Relaxed surfaces of Y2NiN (Cmcm)

Miller indices refer to the conventional cell with roughly a = 3.5 Å, b = 21.1 Å, c = 3.6 Å. A slab's termination, or an adsorbate's site, needn't be the most stable one. Unless it was free, the lattice is the bulk crystal's, which may come from another functional.

A (010) slab (2 N, 2 Ni and 4 Y atoms), relaxed in r2SCAN with the first 4 atoms held:
8
Lattice="3.5821 0 0 0 3.5973 0 0 0 23.5581" pbc="T T F"
N 1.791 0.899 10.044
Y 0 2.698 9.992
Y 1.791 0.899 12.465
Ni 0 2.698 13.42
Y 1.791 0.899 7.723
N 0 2.698 7.759
Ni 0 0.899 14.944
Y 1.791 2.698 15.869

A (111) slab (10 N, 10 Ni and 20 Y atoms), relaxed in r2SCAN:
40
Lattice="5.0766 0 0 1.2638 10.7534 0 0 0 26.4615" pbc="T T F"
Y 3.181 2.112 7.623
Ni 0.657 1.168 7.707
N 3.164 4.328 8.291
Y 0.641 4.399 8.303
Y 5.703 9.063 8.419
Y 3.176 6.616 8.551
N 5.699 6.696 8.561
Ni 3.129 10.073 8.592
Ni 3.206 0.664 9.967
Y 0.658 1.582 10.238
N 0.645 4.043 10.603
Y 3.182 4.052 10.658
N 3.178 6.438 10.871
Y 5.718 6.422 10.932
Y 3.185 8.898 11.086
Ni 5.723 9.787 11.151
Ni 0.638 0.36 12.683
Y 3.188 1.267 12.766
N 3.188 3.723 13.081
Y 0.648 3.762 13.085
Y 3.186 6.093 13.376
N 5.723 6.131 13.381
Y 5.723 8.587 13.696
Ni 3.196 9.495 13.778
Ni 3.188 0.068 15.31
Y 0.649 0.957 15.375
Y 3.193 3.433 15.529
N 0.656 3.417 15.591
Y 5.729 5.803 15.803
N 3.19 5.811 15.859
Y 3.176 8.273 16.224
Ni 5.705 9.191 16.495
Y 0.658 3.239 17.91
N 3.212 3.159 17.9
Ni 1.969 10.535 17.87
Y 3.208 0.792 18.042
N 0.67 5.527 18.171
Y 3.193 5.455 18.158
Y 5.73 7.742 18.839
Ni 3.178 8.686 18.754

A (101) slab (18 N, 18 Ni and 36 Y atoms), relaxed in r2SCAN:
72
Lattice="5.0766 0 0 0 21.3565 0 0 0 25.4531" pbc="T T F"
Y 3.189 1.875 7.497
Y 0.651 8.804 7.497
Ni 0.66 0.955 7.696
Ni 3.198 9.724 7.696
N 3.169 4.149 7.909
Y 0.653 4.217 7.908
N 0.631 6.529 7.909
Y 3.192 6.461 7.908
Y 1.9 12.48 8.726
Y 4.439 19.555 8.726
Ni 4.405 11.46 8.775
Ni 1.867 20.575 8.775
N 1.897 14.827 9.136
Y 4.444 14.904 9.125
Y 1.906 17.131 9.125
N 4.435 17.207 9.136
Ni 3.212 0.699 10.002
Ni 0.674 9.98 10.002
Y 0.666 1.647 10.168
N 0.65 4.138 10.234
N 3.188 6.541 10.234
Y 3.204 9.032 10.168
Y 3.189 4.147 10.29
Y 0.651 6.532 10.29
Ni 1.922 11.466 11.364
Y 4.46 12.322 11.396
N 4.451 14.811 11.449
N 1.913 17.224 11.449
Y 1.921 19.713 11.396
Ni 4.46 20.569 11.364
Y 1.914 14.807 11.507
Y 4.452 17.228 11.507
Ni 0.648 0.691 12.727
Y 3.186 1.618 12.727
N 3.186 4.116 12.727
Y 0.648 4.162 12.727
Y 3.186 6.516 12.727
N 0.648 6.562 12.727
Y 0.648 9.06 12.727
Ni 3.186 9.988 12.727
Y 4.459 14.807 13.946
Y 1.921 17.228 13.946
N 1.922 14.811 14.004
N 4.46 17.224 14.004
Ni 4.451 11.466 14.089
Y 1.913 12.322 14.057
Y 4.451 19.713 14.057
Ni 1.912 20.569 14.089
N 0.646 4.138 15.219
Y 3.183 4.147 15.163
Y 0.645 6.532 15.163
N 3.185 6.541 15.219
Y 0.63 1.647 15.285
Y 3.168 9.032 15.285
Ni 3.16 0.699 15.451
Ni 0.622 9.98 15.451
N 4.476 14.827 16.317
Y 1.928 14.904 16.328
Y 4.467 17.131 16.328
N 1.937 17.207 16.317
Ni 1.967 11.46 16.678
Y 4.472 12.48 16.727
Y 1.934 19.555 16.727
Ni 4.506 20.575 16.678
N 3.203 4.149 17.544
Y 0.643 4.217 17.545
N 0.665 6.529 17.544
Y 3.181 6.461 17.545
Ni 0.636 0.955 17.757
Ni 3.174 9.724 17.757
Y 3.183 1.875 17.956
Y 0.645 8.804 17.956

A (130) slab (8 N, 8 Ni and 16 Y atoms), relaxed in r2SCAN:
32
Lattice="3.5973 0 0 0 11.9539 0 0 0 27.5281" pbc="T T F"
Y 0.899 3.421 7.977
Y 2.698 6.437 7.992
Ni 0.899 0.51 8.61
Ni 2.698 1.883 9.137
N 0.899 5.514 9.194
N 2.698 8.198 9.193
Y 2.698 10.465 9.508
Y 0.899 7.574 10.507
Y 2.698 4.585 10.924
Y 0.899 1.569 11.154
Ni 0.899 10.498 11.663
N 2.698 6.66 12.133
N 0.899 3.765 12.342
Ni 2.698 11.794 12.348
Y 2.698 8.878 13.115
Y 0.899 5.829 13.549
Y 2.698 2.904 13.979
Y 0.899 11.809 14.413
N 2.698 4.969 15.186
Ni 0.899 8.894 15.18
N 0.899 2.074 15.395
Ni 2.698 10.19 15.865
Y 2.698 7.165 16.374
Y 0.899 4.149 16.604
Y 2.698 1.159 17.021
Y 0.899 10.223 18.02
N 0.899 0.536 18.335
N 2.698 3.219 18.334
Ni 0.899 6.851 18.391
Ni 2.698 8.224 18.918
Y 0.899 2.297 19.536
Y 2.698 5.313 19.551
